Relaxed point defects in Ag5Nb4O12 (C2/m)

Each is one defect in a periodic cell, named by the atoms that it adds and removes. Nearby atoms may have rearranged, and its site needn't be the most stable one. Unless it was free, the lattice is the bulk crystal's, which may come from another functional.

One O vacancy (Ag15Nb12O35, net moment 0.6 μB), relaxed in r2SCAN:
62
Lattice="-9.7828 0 -0.3356 -4.5973 -4.2825 -7.5694 -4.8914 -12.8475 -0.1678" pbc="T T T"
Ag -14.374 -14.261 -7.879
Ag -14.328 -11.265 -7.881
Ag -9.473 -15.717 -7.732
Ag -9.462 -4.326 -7.715
Ag -9.846 -9.935 -7.591
Ag -9.856 -7.213 -7.586
O -11.43 -12.76 -7.3
O -11.481 -4.281 -7.264
O -6.533 -8.671 -7.16
Ag -12.081 -8.574 -6.806
Ag -16.523 -12.784 -6.553
Ag -6.782 -4.355 -6.182
O -13.517 -14.25 -5.908
O -13.528 -5.669 -5.886
O -8.655 -15.742 -5.758
O -13.535 -11.413 -5.837
O -8.608 -10.025 -5.679
O -8.549 -7.137 -5.721
Nb -12.099 -12.827 -5.547
Nb -7.237 -8.592 -5.476
Nb -12.022 -4.295 -5.46
O -10.864 -14.201 -4.872
O -10.858 -5.68 -4.833
O -10.881 -2.885 -4.816
O -10.89 -11.494 -4.744
O -5.948 -7.244 -4.706
O -15.769 -12.813 -4.606
O -6.001 -9.914 -4.57
O -10.909 -8.597 -4.446
O -5.979 -4.305 -4.253
Nb -14.556 -11.077 -4.174
Nb -14.45 -14.621 -4.138
Nb -9.667 -10.288 -3.994
Nb -9.546 -6.808 -3.968
Nb -4.782 -6.048 -3.946
Nb -4.743 -2.529 -3.932
O -13.272 -12.888 -3.753
O -8.41 -8.533 -3.584
O -13.273 -9.937 -3.375
O -13.277 -7.149 -3.41
O -3.493 -4.262 -3.431
O -8.393 -14.207 -3.288
O -8.398 -11.472 -3.202
O -8.393 -5.616 -3.203
O -8.387 -2.957 -3.22
Nb -12.058 -8.52 -2.785
Nb -7.194 -12.855 -2.557
O -10.594 -9.955 -2.287
O -10.591 -7.117 -2.339
O -5.854 -5.814 -2.251
Nb -7.051 -4.284 -2.303
O -5.84 -2.759 -2.269
O -10.602 -1.439 -2.348
O -5.713 -11.449 -2.128
Ag -12.452 -12.885 -1.832
Ag -7.559 -8.493 -1.681
Ag -2.751 -4.325 -1.487
O -12.577 -8.515 -0.954
Ag -9.579 -4.286 -0.902
O -7.737 -12.915 -0.755
Ag -9.712 -1.572 -0.345
Ag -4.814 -8.511 -0.193
